Relaxed crystal structures

Mn4O(PO4)2 (P21/c), relaxed in r2SCAN+U:
{"group": "P2_1/c", "cell": {"a": 6.669, "b": 11.528, "c": 9.533, "beta": 103.39}, "sites": [["Mn", "4e", 0.029, 0.1311, 0.3203], ["Mn", "4e", 0.266, 0.1175, 0.7463], ["Mn", "4e", 0.3151, 0.6034, 0.4626], ["Mn", "4e", 0.4578, 0.6036, 0.118], ["P", "4e", 0.2063, 0.1732, 0.0741], ["P", "4e", 0.2594, 0.6301, 0.8111], ["O", "4e", 0.0075, 0.1111, 0.0819], ["O", "4e", 0.0404, 0.6694, 0.7419], ["O", "4e", 0.1752, 0.2023, 0.5152], ["O", "4e", 0.2556, 0.5587, 0.2328], ["O", "4e", 0.2688, 0.5089, 0.8868], ["O", "4e", 0.3202, 0.1929, 0.235], ["O", "4e", 0.3359, 0.0984, 0.9926], ["O", "4e", 0.3586, 0.7127, 0.9368], ["O", "4e", 0.3904, 0.6241, 0.6978]]}

Mn23FeO32 (P-1), relaxed in r2SCAN+U:
{"group": "P-1", "cell": {"a": 6.258, "b": 10.276, "c": 10.28, "alpha": 105.17, "beta": 94.78, "gamma": 94.48}, "sites": [["Mn", "1a", 0, 0, 0], ["Mn", "1e", 0.5, 0.5, 0], ["Mn", "1f", 0.5, 0, 0.5], ["Mn", "2i", 0.0014, 0.5645, 0.1872], ["Mn", "2i", 0.0019, 0.9382, 0.312], ["Mn", "2i", 0.0066, 0.7477, 0.7478], ["Mn", "2i", 0.2442, 0.2508, 0.5038], ["Mn", "2i", 0.2489, 0.2501, 0.0008], ["Mn", "2i", 0.2516, 0.7507, -0.0009], ["Mn", "2i", 0.2548, 0.7507, 0.4994], ["Mn", "2i", 0.4913, 0.4357, 0.3138], ["Mn", "2i", 0.4989, 0.2504, 0.7513], ["Mn", "2i", 0.5013, 0.9373, 0.8115], ["Fe", "1g", 0, 0.5, 0.5], ["O", "2i", 0.0054, 0.1294, 0.8937], ["O", "2i", 0.0046, 0.1438, 0.3794], ["O", "2i", 0.01, 0.6425, 0.8769], ["O", "2i", 0.012, 0.6327, 0.3905], ["O", "2i", 0.2139, 0.3729, 0.3862], ["O", "2i", 0.2263, 0.1296, 0.1163], ["O", "2i", 0.229, 0.8651, 0.8777], ["O", "2i", 0.2395, 0.6311, 0.6159], ["O", "2i", 0.2708, 0.135, 0.6232], ["O", "2i", 0.2718, 0.372, 0.8864], ["O", "2i", 0.2733, 0.6356, 0.1205], ["O", "2i", 0.2743, 0.8723, 0.3847], ["O", "2i", 0.4888, 0.3574, 0.6231], ["O", "2i", 0.4902, 0.3723, 0.1082], ["O", "2i", 0.4945, 0.8571, 0.1203], ["O", "2i", 0.4991, 0.8703, 0.6062]]}
